Relaxed point defects in Ti4BN2 (Cmcm)

Each is one defect in a periodic cell, named by the atoms that it adds and removes. Nearby atoms may have rearranged, and its site needn't be the most stable one. Unless it was free, the lattice is the bulk crystal's, which may come from another functional.

Mg in place of one Ti atom (B14MgN28Ti55), relaxed in r2SCAN:
98
Lattice="0 -9.8793 0 0 0 10.212 -10.6642 4.9397 0" pbc="T T T"
Mg -10.662 -4.938 0.002
Ti -7.599 -4.937 0.002
Ti -4.558 -4.938 0.001
Ti -1.519 -4.938 0.001
Ti -9.141 0.001 0
Ti -6.102 0.002 0
Ti -3.061 0.002 0.002
N -6.091 -6.283 0.648
N -3.042 -6.284 0.643
N -10.662 -1.358 0.649
N -1.535 -1.352 0.645
N -7.617 -1.344 0.643
N -4.569 -1.343 0.648
N -9.124 3.587 0.646
Ti -4.571 -7.608 1.182
Ti -1.537 -7.603 1.181
Ti -9.122 -2.663 1.181
Ti -6.088 -2.668 1.182
Ti -3.055 -2.677 1.191
Ti -10.662 2.269 1.186
Ti -7.604 2.263 1.191
B -7.615 -3.892 2.535
B -3.044 1.048 2.534
Ti -9.143 -5.509 2.55
Ti -6.091 -5.515 2.554
Ti -3.045 -5.517 2.556
B -4.57 -3.895 2.557
B -1.521 -3.899 2.553
Ti -10.662 -0.583 2.556
Ti -7.614 -0.577 2.556
Ti -4.568 -0.575 2.554
Ti -1.516 -0.569 2.55
B -9.138 1.041 2.554
B -6.089 1.045 2.557
B -10.662 -3.865 2.663
Ti -4.567 -7.607 3.924
Ti -1.521 -7.605 3.937
Ti -9.137 -2.664 3.937
Ti -6.092 -2.667 3.925
Ti -3.046 -2.669 3.92
Ti -10.662 2.268 3.912
Ti -7.613 2.27 3.92
N -6.09 -6.283 4.462
N -3.048 -6.279 4.464
N -10.662 -1.34 4.471
N -7.61 -1.339 4.464
N -4.568 -1.343 4.462
N -1.522 -1.344 4.452
N -9.137 3.595 4.452
Ti -10.662 -4.939 5.107
Ti -7.612 -4.939 5.107
Ti -4.57 -4.939 5.108
Ti -1.521 -4.939 5.108
Ti -9.138 0.001 5.107
Ti -6.089 0.001 5.107
Ti -3.047 0.001 5.107
N -3.049 -3.598 5.75
N -10.662 1.342 5.743
N -7.61 1.341 5.75
N -1.522 -8.533 5.762
N -9.137 -3.594 5.762
N -6.091 -3.595 5.752
N -4.568 1.345 5.752
Ti -3.045 -7.209 6.294
Ti -10.662 -2.265 6.302
Ti -7.614 -2.269 6.294
Ti -4.568 -2.271 6.289
Ti -1.521 -2.273 6.276
Ti -9.138 2.667 6.276
Ti -6.091 2.669 6.289
B -10.662 3.868 7.549
B -7.615 -5.984 7.677
B -4.57 -5.981 7.656
B -1.521 -5.977 7.659
Ti -9.143 -4.368 7.664
Ti -6.092 -4.362 7.66
Ti -3.045 -4.359 7.658
B -9.138 -1.038 7.66
B -6.089 -1.042 7.656
B -3.044 -1.044 7.678
Ti -10.662 0.587 7.658
Ti -7.614 0.58 7.658
Ti -4.568 0.577 7.66
Ti -1.516 0.572 7.664
Ti -3.055 -7.199 9.023
Ti -10.662 -2.265 9.028
Ti -7.605 -2.259 9.023
Ti -4.572 -2.268 9.032
Ti -1.537 -2.272 9.033
Ti -9.122 2.667 9.033
Ti -6.088 2.672 9.031
N -1.536 -8.524 9.568
N -9.124 -3.585 9.568
N -6.09 -3.593 9.565
N -3.042 -3.591 9.571
N -7.618 1.349 9.571
N -4.569 1.347 9.565
N -10.662 1.362 9.566
